Relaxed point defects in Na2MgCu2Si2Se6 (C2)

Each is one defect in a periodic cell, named by the atoms that it adds and removes. Nearby atoms may have rearranged, and its site needn't be the most stable one. Unless it was free, the lattice is the bulk crystal's, which may come from another functional.

Se in place of one Mg atom (Cu8Mg3Na8Se25Si8, charge -2), relaxed in r2SCAN+rVV10:
52
Lattice="-5.4974 -5.7326 7.662 -5.4974 5.7326 7.662 -7.7122 -5.7326 -7.6631" pbc="T T T"
Si -7.6 -5.747 -6.254
Na -8.799 -3.739 -3.768
Se -11.073 -7.545 -1.872
Se -7.716 -5.797 -1.785
Se -7.804 -1.788 -1.769
Se -10.912 -3.732 -1.745
Si -9.938 -5.752 -1.153
Cu -6.609 -3.772 -1.246
Mg -9.932 -1.867 -0.016
Mg -3.262 -1.872 0.103
Si -9.942 -5.712 1.145
Si -6.563 0.079 1.154
Cu -13.138 -3.83 1.479
Cu -6.538 -3.773 1.562
Se -8.891 -3.705 1.601
Se -8.652 -7.489 1.809
Se -5.359 -1.731 1.83
Se -8.779 -0.007 1.754
Se -12.199 -9.456 1.906
Se -12.025 -5.838 1.984
Se -11.909 -1.87 1.978
Se -2.125 -0.116 1.977
Na -7.843 -1.654 3.782
Na -10.969 -7.746 3.896
Na -10.794 -3.859 3.864
Na -4.414 -3.704 3.885
Na -14.293 -2.015 3.912
Na -7.657 2.052 3.874
Se -7.195 -4.225 4.27
Se -6.594 -0.039 5.727
Se -9.912 -5.865 5.908
Se -16.53 -5.78 5.914
Se -13.038 -3.721 5.899
Se -9.982 -1.744 5.865
Se -9.774 2.02 5.999
Se -6.657 3.977 6.014
Cu -8.803 -3.779 6.256
Cu -15.37 -3.746 6.359
Cu -5.52 1.943 6.382
Si -12.09 -5.707 6.54
Se -6.426 -3.667 6.522
Si -8.698 0.038 6.535
Mg -12.055 -1.854 7.651
Si -8.691 -0.023 8.834
Cu -8.648 -3.772 8.963
Cu -15.415 -3.703 9.057
Se -11.026 -3.697 9.408
Se -10.907 -0.107 9.406
Se -7.77 1.998 9.484
Se -7.578 -1.771 9.659
Na -9.875 -1.908 11.526
Si -10.931 -0.003 14.461

Se in place of one Mg atom (Cu8Mg3Na8Se25Si8, charge -4), loosely relaxed in r2SCAN+rVV10:
52
Lattice="-5.4974 -5.7326 7.662 -5.4974 5.7326 7.662 -7.7122 -5.7326 -7.6631" pbc="T T T"
Si -7.741 -5.518 -6.533
Na -8.731 -3.713 -3.86
Se -11.067 -7.547 -1.879
Se -7.705 -5.81 -1.855
Se -10.765 -3.727 -1.753
Se -7.824 -1.764 -1.745
Cu -6.581 -3.749 -1.445
Si -9.889 -5.76 -1.16
Mg -3.378 -1.931 -0.057
Mg -9.896 -1.885 0.114
Si -9.906 -5.705 1.151
Cu -6.5 -3.66 1.165
Si -6.556 0.092 1.169
Cu -13.118 -3.704 1.352
Se -8.829 -3.728 1.742
Se -12.173 -9.367 1.805
Se -8.651 -7.515 1.788
Se -12.019 -1.651 1.837
Se -5.337 -1.715 1.838
Se -12.035 -5.737 1.927
Se -8.717 -0.085 1.889
Se -2.165 0.016 1.93
Na -10.944 -3.693 3.82
Na -14.316 -1.914 3.81
Na -10.921 -7.725 3.938
Na -4.034 -3.937 3.874
Na -7.464 -2.377 4.034
Na -7.879 2.012 3.955
Se -6.462 -4.968 4.621
Se -6.518 -0.026 5.324
Se -10.041 -1.466 5.553
Se -9.905 -5.718 5.858
Se -13.109 -3.74 5.873
Se -9.787 2.048 5.979
Se -16.453 -5.873 6.098
Se -6.526 3.568 6.296
Cu -15.435 -3.764 6.421
Cu -5.276 1.606 6.444
Si -12.082 -5.696 6.534
Cu -9.421 -3.545 6.605
Si -8.106 -0.878 6.687
Se -7.204 -2.88 7.19
Mg -11.966 -1.863 7.465
Si -8.633 -0.039 8.814
Se -10.92 -0.006 9.036
Cu -15.367 -3.799 9.089
Cu -8.603 -3.461 9.07
Se -11.049 -3.632 9.347
Se -7.775 2.038 9.372
Se -7.916 -1.47 10.393
Na -10.502 -1.672 11.483
Si -11.02 -0.09 14.122

Se in place of one Mg atom (Cu8Mg3Na8Se25Si8, charge +1, atomic moments summing to 0.7 μB), relaxed in r2SCAN+rVV10:
52
Lattice="-5.4974 -5.7326 7.662 -5.4974 5.7326 7.662 -7.7122 -5.7326 -7.6631" pbc="T T T"
Si -7.74 -5.701 -6.614
Na -8.831 -3.829 -3.813
Se -7.804 -5.894 -1.791
Se -7.82 -1.849 -1.814
Se -11.143 -7.62 -1.713
Se -10.943 -3.781 -1.726
Cu -6.67 -3.861 -1.331
Si -9.969 -5.735 -1.041
Mg -9.891 -1.906 -0.01
Mg -3.345 -1.918 -0.01
Si -6.6 0.006 1.132
Si -9.901 -5.675 1.257
Cu -6.494 -3.813 1.337
Cu -13.107 -3.749 1.37
Se -12.18 -9.432 1.672
Se -8.827 -3.709 1.741
Se -5.374 -1.79 1.825
Se -11.978 -1.71 1.792
Se -8.79 -0.079 1.82
Se -2.176 -0.097 1.802
Se -8.674 -7.502 1.86
Se -12.006 -5.684 2.113
Na -4.339 -3.797 3.782
Na -14.235 -2.007 3.79
Na -7.712 -1.983 3.78
Na -7.743 1.982 3.795
Na -10.999 -7.746 3.859
Na -10.919 -3.685 3.872
Se -6.587 -3.949 5.602
Se -16.532 -5.906 5.774
Se -9.936 -5.884 5.834
Se -6.611 -0.149 5.792
Se -13.117 -3.761 5.9
Se -10.011 -1.843 5.886
Se -9.831 1.935 5.881
Se -6.74 3.838 5.862
Cu -15.434 -3.872 6.304
Cu -8.829 -3.85 6.263
Cu -5.557 1.875 6.363
Si -12.121 -5.75 6.502
Si -8.807 -0.019 6.498
Mg -12.126 -1.916 7.676
Se -5.542 -1.918 7.652
Si -8.751 0.026 8.783
Cu -15.341 -3.75 8.97
Cu -8.792 -3.807 8.953
Se -11.104 -3.744 9.406
Se -7.565 -1.858 9.412
Se -7.749 1.994 9.388
Se -10.918 -0.131 9.493
Na -9.991 -2.069 11.515
Si -11.015 -0.051 14.079

Se in place of one Mg atom (Cu8Mg3Na8Se25Si8, charge -1, atomic moments summing to 0.8 μB), relaxed in r2SCAN+rVV10:
52
Lattice="-5.4974 -5.7326 7.662 -5.4974 5.7326 7.662 -7.7122 -5.7326 -7.6631" pbc="T T T"
Si -7.594 -5.735 -6.293
Na -8.785 -3.748 -3.774
Se -11.062 -7.549 -1.872
Se -7.713 -5.8 -1.763
Se -7.787 -1.789 -1.763
Se -10.898 -3.731 -1.735
Cu -6.614 -3.773 -1.237
Si -9.936 -5.752 -1.137
Mg -9.918 -1.868 -0.002
Mg -3.255 -1.901 0.101
Si -9.952 -5.725 1.16
Si -6.575 0.073 1.167
Cu -13.122 -3.816 1.455
Cu -6.536 -3.778 1.554
Se -8.899 -3.72 1.647
Se -8.796 0.005 1.741
Se -12.224 -9.428 1.84
Se -8.661 -7.492 1.832
Se -5.375 -1.737 1.859
Se -2.127 -0.115 1.917
Se -12.036 -5.829 1.989
Se -11.908 -1.851 1.967
Na -7.889 -1.593 3.786
Na -10.983 -7.75 3.882
Na -10.877 -3.833 3.876
Na -4.341 -3.713 3.869
Na -14.278 -1.994 3.905
Na -7.676 2.041 3.882
Se -7.301 -4.196 4.278
Se -6.602 -0.043 5.752
Se -9.898 -5.856 5.92
Se -16.497 -5.799 5.888
Se -13.037 -3.715 5.915
Se -9.976 -1.76 5.92
Se -9.786 2.017 5.999
Se -6.659 3.972 5.974
Cu -8.742 -3.786 6.3
Cu -15.366 -3.754 6.352
Se -6.33 -3.656 6.408
Cu -5.51 1.943 6.366
Si -12.087 -5.698 6.55
Si -8.706 0.05 6.552
Mg -12.087 -1.852 7.683
Si -8.7 -0.014 8.85
Cu -8.688 -3.78 9.009
Cu -15.432 -3.693 9.036
Se -11.051 -3.7 9.432
Se -10.906 -0.103 9.48
Se -7.748 1.995 9.483
Se -7.559 -1.799 9.579
Na -9.843 -1.947 11.527
Si -10.893 -0.051 14.422

Se in place of one Mg atom (Cu8Mg3Na8Se25Si8, charge -3, atomic moments summing to 0.7 μB), relaxed in r2SCAN+rVV10:
52
Lattice="-5.4974 -5.7326 7.662 -5.4974 5.7326 7.662 -7.7122 -5.7326 -7.6631" pbc="T T T"
Si -7.655 -5.757 -6.344
Na -8.793 -3.786 -3.766
Se -11.087 -7.523 -1.878
Se -7.726 -5.8 -1.779
Se -10.914 -3.713 -1.784
Se -7.83 -1.784 -1.756
Si -9.951 -5.731 -1.158
Cu -6.626 -3.768 -1.231
Mg -9.993 -1.838 -0.03
Mg -3.275 -1.861 0.101
Si -9.953 -5.697 1.141
Si -6.523 0.081 1.153
Cu -13.153 -3.866 1.463
Se -8.971 -3.663 1.604
Se -8.653 -7.498 1.772
Cu -6.627 -3.832 1.768
Se -5.374 -1.786 1.79
Se -8.713 -0.043 1.829
Se -11.955 -1.876 1.898
Se -12.048 -5.884 1.951
Se -2.136 -0.133 2.049
Se -12.124 -9.592 2.057
Na -10.887 -3.852 3.815
Na -7.653 -1.853 3.835
Na -10.97 -7.753 3.899
Na -4.323 -3.692 3.881
Na -14.271 -2.01 3.907
Na -7.654 2.087 3.854
Se -6.961 -4.534 4.246
Se -9.95 -1.753 5.748
Se -6.584 0.033 5.67
Se -9.929 -5.853 5.837
Se -13.064 -3.733 5.896
Se -16.628 -5.694 5.98
Cu -8.636 -3.804 5.961
Se -9.785 2.003 6.006
Se -6.687 3.973 6.099
Cu -15.39 -3.719 6.392
Cu -5.501 1.976 6.436
Si -12.089 -5.713 6.536
Si -8.681 0.016 6.493
Si -5.633 -5.493 6.691
Se -6.601 -3.401 7.029
Mg -12.014 -1.908 7.606
Cu -8.325 -3.715 8.72
Si -8.681 -0.041 8.81
Cu -15.371 -3.756 9.097
Se -10.903 -3.727 9.348
Se -10.922 -0.121 9.265
Se -7.786 1.991 9.459
Se -7.688 -1.688 9.923
Na -10.075 -1.768 11.574

Se in place of one Cu atom (Cu7Mg4Na8Se25Si8, charge +1), relaxed in r2SCAN+rVV10:
52
Lattice="-5.4974 -5.7326 7.662 -5.4974 5.7326 7.662 -7.7122 -5.7326 -7.6631" pbc="T T T"
Si -7.7 -5.671 -6.543
Na -8.842 -3.796 -3.831
Se -7.742 -5.874 -1.897
Se -7.786 -1.836 -1.876
Se -11.12 -7.573 -1.772
Se -10.958 -3.772 -1.762
Cu -6.641 -3.847 -1.38
Si -9.913 -5.728 -1.178
Mg -9.826 -1.915 -0.131
Mg -3.358 -1.87 -0.084
Si -9.778 -5.708 1.108
Si -6.587 0.01 1.109
Cu -6.526 -3.783 1.319
Se -13.221 -3.735 1.499
Se -8.866 -3.71 1.73
Se -12.207 -9.453 1.752
Se -8.656 -7.544 1.822
Se -5.38 -1.783 1.816
Se -2.144 -0.165 1.839
Se -8.779 -0.107 1.798
Se -11.912 -5.961 1.927
Se -11.74 -1.617 1.856
Na -7.669 -1.968 3.839
Na -7.628 1.91 3.844
Na -10.913 -7.841 3.887
Na -10.941 -3.81 3.856
Na -4.538 -3.805 3.912
Na -14.392 -2.063 3.863
Se -16.543 -5.858 5.774
Se -9.917 -5.855 5.797
Se -10.012 -1.81 5.782
Se -13.109 -3.777 5.855
Se -6.55 -3.783 5.924
Se -6.605 -0.067 5.875
Se -9.809 1.956 5.883
Se -6.701 3.875 5.87
Cu -15.435 -3.839 6.298
Cu -8.876 -3.801 6.312
Si -12.103 -5.746 6.477
Si -8.808 -0.012 6.49
Cu -5.539 1.957 6.796
Mg -12.103 -1.943 7.577
Mg -5.549 -1.933 7.607
Si -8.905 -0.079 8.775
Cu -15.348 -3.785 8.976
Cu -8.727 -3.846 8.992
Se -11.071 -3.747 9.354
Se -8.146 1.998 9.444
Se -7.598 -1.807 9.475
Se -11.075 -0.171 9.464
Na -9.936 -2.065 11.498
Si -11.004 -0.024 14.155

Se in place of one Cu atom (Cu7Mg4Na8Se25Si8, charge +3), relaxed in r2SCAN+rVV10:
52
Lattice="-5.4974 -5.7326 7.662 -5.4974 5.7326 7.662 -7.7122 -5.7326 -7.6631" pbc="T T T"
Si -7.768 -5.666 -6.55
Na -8.767 -3.823 -3.821
Se -7.78 -1.821 -1.879
Se -11.138 -7.575 -1.756
Se -7.733 -5.856 -1.814
Se -10.884 -3.744 -1.733
Cu -6.643 -3.821 -1.332
Si -9.915 -5.759 -1.145
Mg -9.755 -1.872 -0.074
Mg -3.393 -1.815 -0.034
Se -13.219 -3.751 0.887
Si -9.826 -5.668 1.138
Si -6.59 -0.003 1.141
Cu -6.538 -3.821 1.324
Se -8.873 -3.701 1.749
Se -12.128 -9.538 1.776
Se -5.381 -1.826 1.833
Se -8.794 -0.109 1.822
Se -8.746 -7.498 1.913
Se -12.047 -5.809 1.897
Se -11.947 -1.768 1.857
Se -2.185 -0.145 1.865
Na -7.7 -2.01 3.838
Na -7.738 1.901 3.827
Na -10.945 -7.832 3.923
Na -10.909 -3.804 3.915
Na -4.491 -3.784 3.92
Na -14.374 -1.991 3.93
Se -16.525 -5.872 5.823
Se -9.917 -5.831 5.823
Se -10.031 -1.799 5.826
Se -13.111 -3.762 5.896
Se -6.561 -3.806 5.901
Se -6.628 -0.145 5.85
Se -6.738 3.908 5.85
Se -9.807 1.987 5.961
Cu -5.507 1.913 6.233
Cu -15.432 -3.835 6.29
Cu -8.882 -3.779 6.364
Si -12.103 -5.732 6.507
Si -8.829 -0.002 6.502
Mg -5.549 -2.019 7.616
Mg -12.114 -1.946 7.642
Si -8.83 -0.131 8.785
Cu -15.285 -3.772 8.926
Cu -8.791 -3.842 9.024
Se -11.118 -3.747 9.432
Se -7.876 1.967 9.441
Se -7.565 -1.864 9.485
Se -10.971 -0.124 9.545
Na -9.86 -2.023 11.483
Si -10.99 -0.012 14.152

Se in place of one Cu atom (Cu7Mg4Na8Se25Si8, charge -1), relaxed in r2SCAN+rVV10:
52
Lattice="-5.4974 -5.7326 7.662 -5.4974 5.7326 7.662 -7.7122 -5.7326 -7.6631" pbc="T T T"
Si -7.599 -5.704 -6.445
Na -8.864 -3.768 -3.809
Se -7.734 -5.862 -1.948
Se -11.107 -7.536 -1.789
Se -7.822 -1.844 -1.789
Se -10.981 -3.771 -1.663
Cu -6.626 -3.845 -1.372
Si -9.878 -5.72 -1.152
Mg -3.336 -1.796 -0.1
Mg -13.206 -7.5 0.026
Mg -9.948 -1.908 0.041
Si -9.684 -5.792 1.135
Si -6.582 0.077 1.104
Cu -6.511 -3.759 1.319
Se -13.703 -4.356 1.578
Se -12.259 -9.369 1.745
Se -8.827 -3.752 1.759
Se -5.399 -1.734 1.791
Se -2.109 -0.15 1.849
Se -8.741 -0.044 1.811
Se -11.738 -6.064 1.959
Se -11.699 -1.489 2.03
Na -14.172 -2.159 3.64
Na -11.112 -3.81 3.672
Na -7.724 -1.987 3.815
Na -7.591 1.958 3.839
Na -10.909 -7.893 3.876
Na -4.585 -3.8 3.961
Se -16.533 -5.842 5.816
Se -9.932 -5.842 5.764
Se -13.108 -3.768 5.834
Se -10.005 -1.81 5.779
Se -6.624 -0.09 5.77
Se -9.79 1.969 5.878
Se -6.643 3.866 5.945
Se -6.532 -3.755 6.004
Cu -15.436 -3.801 6.294
Cu -8.866 -3.805 6.315
Si -12.115 -5.735 6.475
Si -8.781 -0.01 6.482
Cu -5.567 1.904 6.944
Mg -12.065 -1.934 7.542
Si -8.906 -0.009 8.783
Cu -15.439 -3.782 8.998
Cu -8.665 -3.831 9.014
Se -10.999 -3.716 9.331
Se -14.029 -1.923 9.384
Se -11.09 -0.166 9.41
Se -7.615 -1.764 9.494
Se -8.329 2.113 9.451
Na -9.914 -2.037 11.526
Si -10.985 -0.008 14.252

Se in place of one Cu atom (Cu7Mg4Na8Se25Si8, charge -3), relaxed in r2SCAN+rVV10:
52
Lattice="-5.4974 -5.7326 7.662 -5.4974 5.7326 7.662 -7.7122 -5.7326 -7.6631" pbc="T T T"
Si -7.597 -5.675 -6.404
Na -8.835 -3.545 -3.962
Se -11.091 -7.529 -1.877
Se -7.736 -5.823 -1.944
Se -7.74 -1.814 -1.789
Se -10.966 -3.752 -1.714
Cu -6.575 -3.841 -1.327
Si -9.884 -5.714 -1.179
Mg -3.311 -1.72 -0.324
Mg -9.963 -1.953 0.044
Si -9.807 -5.816 1.129
Si -6.662 0.041 1.176
Cu -6.644 -3.788 1.31
Se -13.944 -4.251 1.467
Se -12.157 -9.368 1.698
Se -8.56 -7.62 1.738
Se -8.951 -3.778 1.788
Se -5.533 -1.776 1.848
Se -8.828 -0.127 1.814
Se -11.867 -6.066 1.951
Se -11.766 -1.572 1.978
Se -1.933 -0.152 2.199
Na -4.471 -4.091 3.738
Na -11.147 -3.789 3.71
Na -14.243 -2.287 3.698
Na -10.819 -7.801 3.913
Na -7.771 -1.994 3.875
Na -7.65 1.871 3.9
Se -6.414 -3.829 5.751
Se -6.618 -0.107 5.79
Se -16.483 -5.865 5.907
Se -9.885 -5.588 5.86
Se -13.1 -3.726 5.901
Se -9.943 -1.684 5.858
Se -9.749 1.955 5.9
Se -6.579 3.895 5.853
Cu -15.442 -3.782 6.325
Si -12.084 -5.684 6.543
Cu -8.665 -3.551 6.73
Si -8.704 0.035 6.825
Cu -5.595 1.885 6.834
Mg -5.494 -1.908 7.544
Mg -12.005 -1.834 7.561
Se -7.75 -2.353 8.84
Cu -15.352 -3.795 9.023
Cu -8.933 -4.34 9.076
Si -8.564 0.046 9.221
Se -11.116 -0.117 9.267
Se -8.388 2.532 9.301
Se -11.148 -3.749 9.459
Na -9.775 -1.867 11.286
Si -10.966 0.008 14.261

Se in place of one Cu atom (Cu7Mg4Na8Se25Si8, charge +2, atomic moments summing to 0.8 μB), relaxed in r2SCAN+rVV10:
52
Lattice="-5.4974 -5.7326 7.662 -5.4974 5.7326 7.662 -7.7122 -5.7326 -7.6631" pbc="T T T"
Si -7.698 -5.67 -6.535
Na -8.834 -3.806 -3.833
Se -7.739 -5.873 -1.9
Se -7.776 -1.831 -1.896
Se -11.122 -7.587 -1.753
Se -10.931 -3.77 -1.743
Cu -6.65 -3.845 -1.361
Si -9.906 -5.747 -1.174
Mg -9.789 -1.905 -0.12
Mg -3.382 -1.854 -0.056
Si -9.764 -5.696 1.11
Si -6.592 0.015 1.107
Cu -6.485 -3.781 1.316
Se -13.218 -3.736 1.378
Se -8.834 -3.704 1.714
Se -12.2 -9.456 1.762
Se -8.668 -7.534 1.845
Se -5.377 -1.763 1.837
Se -2.144 -0.173 1.84
Se -8.788 -0.099 1.796
Se -11.925 -5.917 1.909
Se -11.763 -1.645 1.864
Na -7.671 -1.968 3.835
Na -7.655 1.904 3.843
Na -10.913 -7.84 3.887
Na -10.907 -3.811 3.855
Na -4.534 -3.804 3.909
Na -14.419 -2.057 3.87
Se -16.54 -5.859 5.79
Se -9.912 -5.846 5.806
Se -13.108 -3.77 5.844
Se -10.017 -1.803 5.772
Se -6.56 -3.791 5.924
Se -6.619 -0.08 5.891
Se -9.816 1.971 5.916
Se -6.711 3.888 5.873
Cu -15.426 -3.852 6.313
Cu -8.887 -3.788 6.344
Si -12.104 -5.735 6.476
Si -8.825 -0.009 6.499
Cu -5.52 1.958 6.665
Mg -5.56 -1.954 7.616
Mg -12.114 -1.941 7.575
Si -8.918 -0.104 8.783
Cu -8.745 -3.869 8.996
Cu -15.347 -3.775 8.977
Se -11.083 -3.739 9.357
Se -8.12 1.969 9.435
Se -7.612 -1.832 9.471
Se -11.082 -0.182 9.483
Na -9.921 -2.062 11.499
Si -11.001 -0.021 14.163

Se in place of one Cu atom (Cu7Mg4Na8Se25Si8, charge -2, atomic moments summing to 0.6 μB), loosely relaxed in r2SCAN+rVV10:
52
Lattice="-5.4974 -5.7326 7.662 -5.4974 5.7326 7.662 -7.7122 -5.7326 -7.6631" pbc="T T T"
Si -7.571 -5.7 -6.447
Na -8.831 -3.664 -3.9
Se -11.102 -7.534 -1.865
Se -7.738 -5.824 -1.942
Se -7.758 -1.799 -1.823
Se -10.985 -3.761 -1.704
Cu -6.601 -3.823 -1.362
Si -9.894 -5.718 -1.184
Mg -3.31 -1.678 -0.193
Mg -9.933 -1.944 0.012
Si -9.772 -5.806 1.112
Si -6.67 0.039 1.158
Cu -6.564 -3.837 1.314
Se -13.942 -4.373 1.506
Se -12.171 -9.395 1.733
Se -8.547 -7.616 1.729
Se -8.881 -3.781 1.749
Se -5.51 -1.777 1.812
Se -8.829 -0.123 1.812
Se -11.83 -6.066 1.943
Se -11.787 -1.636 1.924
Se -1.994 -0.202 2
Na -11.075 -3.791 3.725
Na -14.218 -2.248 3.669
Na -4.531 -3.994 3.839
Na -10.822 -7.767 3.914
Na -7.753 -2.019 3.852
Na -7.658 1.923 3.886
Se -6.616 -0.101 5.74
Se -16.48 -5.858 5.832
Se -9.968 -1.685 5.832
Se -9.888 -5.595 5.891
Se -6.463 -3.807 5.855
Se -13.098 -3.715 5.883
Se -9.765 2.019 5.909
Se -6.599 3.881 5.907
Cu -15.437 -3.786 6.3
Si -12.097 -5.677 6.528
Cu -8.698 -3.487 6.744
Si -8.721 0.07 6.652
Cu -5.603 1.866 6.877
Mg -12.011 -1.858 7.571
Mg -5.478 -1.885 7.587
Cu -15.36 -3.789 9.013
Se -7.72 -2.196 9.044
Si -8.653 0.051 9.003
Cu -8.903 -4.206 9.114
Se -11.036 -0.172 9.356
Se -8.413 2.41 9.371
Se -11.146 -3.753 9.451
Na -9.828 -1.96 11.402
Si -10.948 -0.003 14.237

Se in place of one Si atom (Cu8Mg4Na8Se25Si7, charge -2), relaxed in r2SCAN+rVV10:
52
Lattice="-5.4974 -5.7326 7.662 -5.4974 5.7326 7.662 -7.7122 -5.7326 -7.6631" pbc="T T T"
Na -8.553 -3.756 -3.931
Se -7.812 -1.799 -1.866
Se -11.033 -7.54 -1.781
Se -7.635 -5.832 -1.753
Se -10.843 -3.719 -1.703
Cu -6.593 -3.743 -1.363
Si -9.854 -5.702 -1.15
Mg -3.283 -2.027 -0.334
Mg -9.943 -1.872 0.059
Se -2.257 0.157 0.684
Si -6.581 0.006 1.045
Si -9.904 -5.72 1.139
Cu -13.139 -3.76 1.236
Cu -6.598 -3.838 1.294
Se -12.271 -9.643 1.4
Se -12.221 -1.626 1.435
Se -5.385 -1.862 1.614
Se -8.721 -7.564 1.783
Se -12.103 -5.822 1.767
Se -8.908 -3.737 1.774
Se -8.732 -0.113 1.818
Se -2.733 0.106 3.033
Na -11.087 -7.811 3.634
Na -11.046 -3.623 3.669
Na -14.094 -1.868 3.667
Na -4.278 -3.784 3.871
Na -7.572 -2.12 3.869
Na -7.583 2.131 3.897
Se -9.96 -5.835 5.541
Se -9.792 1.861 5.704
Se -13.063 -3.714 5.796
Se -6.573 -0.126 5.771
Se -6.307 -3.876 5.921
Se -9.875 -1.978 5.901
Se -6.487 4.017 5.948
Se -16.524 -5.81 6.091
Cu -15.363 -3.805 6.309
Cu -5.498 1.93 6.271
Si -12.063 -5.709 6.388
Cu -8.606 -3.973 6.545
Si -8.755 -0.066 6.456
Mg -5.482 -1.963 7.585
Mg -12.084 -1.924 7.627
Si -8.767 0.053 8.756
Cu -15.423 -3.831 8.964
Cu -8.855 -3.649 9.139
Se -7.794 2.047 9.318
Se -11.197 -3.708 9.4
Se -10.949 -0.117 9.449
Se -7.553 -1.715 9.509
Na -9.801 -1.884 11.618
Si -10.83 0.052 15.061

Se in place of one Si atom (Cu8Mg4Na8Se25Si7, charge -4), loosely relaxed in r2SCAN+rVV10:
52
Lattice="-5.4974 -5.7326 7.662 -5.4974 5.7326 7.662 -7.7122 -5.7326 -7.6631" pbc="T T T"
Na -8.992 -7.228 -4.249
Na -8.664 -3.874 -4.077
Se -7.829 -1.83 -1.908
Se -7.696 -5.809 -1.845
Se -11.021 -7.602 -1.685
Cu -6.575 -3.762 -1.409
Se -10.91 -3.626 -1.367
Si -9.914 -5.67 -1.174
Mg -3.152 -1.859 -0.336
Mg -13.155 -7.764 -0.023
Mg -9.978 -1.834 0.259
Se -1.915 0.063 0.949
Si -6.563 0.018 0.978
Si -9.86 -5.726 1.128
Cu -13.08 -3.777 1.312
Cu -6.517 -3.82 1.255
Se -12.179 -9.625 1.487
Se -5.331 -1.824 1.567
Se -12.188 -1.647 1.6
Se -8.624 -7.527 1.788
Se -12.047 -5.848 1.811
Se -8.824 -3.767 1.822
Se -8.684 -0.083 1.846
Se -3.383 0.473 3.506
Na -11.084 -7.853 3.629
Na -11.08 -3.484 3.612
Na -7.509 2.01 3.828
Na -4.242 -3.874 3.87
Na -7.506 -2.093 3.853
Se -9.948 -5.813 5.569
Se -13.104 -3.745 5.7
Se -9.756 1.92 5.724
Se -6.512 3.987 5.716
Se -6.313 -3.808 5.826
Se -6.565 -0.126 5.791
Se -9.849 -1.962 5.879
Se -16.517 -5.88 6.067
Si -12.095 -5.724 6.33
Cu -5.572 1.946 6.344
Cu -15.37 -3.878 6.365
Si -8.752 -0.041 6.443
Cu -8.568 -4.01 6.615
Mg -12.127 -1.903 7.486
Si -8.746 0.036 8.735
Cu -15.358 -3.769 9.003
Cu -8.83 -3.881 9.172
Se -11.205 -3.658 9.192
Se -7.76 2.03 9.286
Se -7.576 -1.784 9.417
Se -10.922 -0.13 9.426
Na -9.695 -2.26 11.582
Si -10.937 0.027 14.855

Se in place of one Si atom (Cu8Mg4Na8Se25Si7, charge -6), loosely relaxed in r2SCAN+rVV10:
52
Lattice="-5.4974 -5.7326 7.662 -5.4974 5.7326 7.662 -7.7122 -5.7326 -7.6631" pbc="T T T"
Na -8.797 -3.903 -3.92
Se -7.763 -1.8 -1.887
Se -7.675 -5.852 -1.77
Se -10.855 -3.566 -1.605
Si -10.041 -5.767 -1.433
Cu -6.603 -3.789 -1.401
Se -10.852 -7.972 -1.07
Mg -3.155 -1.873 -0.367
Mg -10.043 -1.731 0.039
Mg -13.234 -7.979 0.122
Se -2.414 0.333 0.609
Si -9.896 -5.625 0.933
Si -6.582 0.065 0.948
Cu -13.112 -3.774 1.225
Cu -6.57 -3.823 1.265
Se -5.422 -1.805 1.575
Se -12.103 -1.719 1.592
Se -8.776 0.095 1.608
Se -12.072 -5.82 1.729
Se -8.874 -3.639 1.656
Se -12.244 -9.665 1.833
Se -8.618 -7.338 1.816
Cu -3.651 1.218 2.352
Na -10.983 -3.622 3.53
Na -11.142 -7.805 3.587
Na -13.946 -1.773 3.553
Na -7.604 -1.961 3.756
Na -7.72 2.062 3.818
Na -4.035 -3.291 4.02
Se -3.061 -0.379 3.953
Se -9.93 -5.886 5.356
Se -6.315 -3.669 5.625
Se -6.6 3.999 5.635
Se -12.869 -3.664 5.73
Se -16.426 -5.875 5.756
Se -6.522 -0.087 5.815
Se -9.773 1.884 5.787
Se -9.842 -1.934 5.922
Si -11.97 -5.713 6.288
Cu -15.046 -4.15 6.292
Cu -8.581 -4.039 6.327
Cu -5.518 2.022 6.256
Si -8.696 -0.045 6.503
Mg -12.055 -1.813 7.647
Cu -15.516 -3.47 8.75
Si -8.701 0.047 8.8
Se -7.778 2.086 9.302
Se -11.244 -3.683 9.437
Se -10.907 -0.071 9.436
Se -7.65 -1.823 9.488
Na -9.822 -1.899 11.556
Si -10.976 0.077 14.777

Se in place of one Si atom (Cu8Mg4Na8Se25Si7, charge -1, atomic moments summing to 0.7 μB), relaxed in r2SCAN+rVV10:
52
Lattice="-5.4974 -5.7326 7.662 -5.4974 5.7326 7.662 -7.7122 -5.7326 -7.6631" pbc="T T T"
Na -8.499 -3.753 -3.932
Se -7.81 -1.8 -1.872
Se -11.028 -7.541 -1.839
Se -7.641 -5.832 -1.783
Se -10.854 -3.722 -1.746
Cu -6.6 -3.747 -1.362
Si -9.858 -5.702 -1.171
Mg -3.354 -2.067 -0.318
Mg -13.156 -7.659 -0.064
Mg -9.923 -1.871 0.036
Se -2.232 0.103 0.712
Si -9.906 -5.717 1.121
Si -6.593 0.002 1.055
Cu -13.149 -3.745 1.244
Cu -6.6 -3.839 1.296
Se -12.246 -9.64 1.386
Se -12.197 -1.623 1.437
Se -5.389 -1.861 1.627
Se -8.717 -7.554 1.774
Se -12.103 -5.81 1.758
Se -8.913 -3.736 1.752
Se -8.741 -0.115 1.821
Se -2.772 0.172 3.017
Na -11.068 -7.794 3.631
Na -11.041 -3.621 3.665
Na -14.097 -1.861 3.663
Na -4.319 -3.83 3.865
Na -7.57 -2.102 3.854
Na -7.591 2.128 3.892
Se -9.968 -5.854 5.58
Se -9.801 1.837 5.694
Se -13.055 -3.707 5.792
Se -6.559 -0.124 5.777
Se -9.846 -1.995 5.903
Se -6.329 -3.877 6.003
Se -6.5 4.03 6.016
Se -16.524 -5.794 6.068
Cu -15.352 -3.796 6.298
Cu -5.502 1.941 6.286
Si -12.085 -5.705 6.401
Cu -8.618 -4.02 6.539
Si -8.742 -0.07 6.46
Si -18.482 -5.686 7.427
Mg -12.104 -1.917 7.618
Si -8.774 0.052 8.76
Cu -15.399 -3.826 8.958
Cu -8.84 -3.672 9.169
Se -7.803 2.043 9.332
Se -11.195 -3.704 9.389
Se -10.959 -0.121 9.439
Se -7.555 -1.722 9.506
Na -9.829 -1.847 11.62
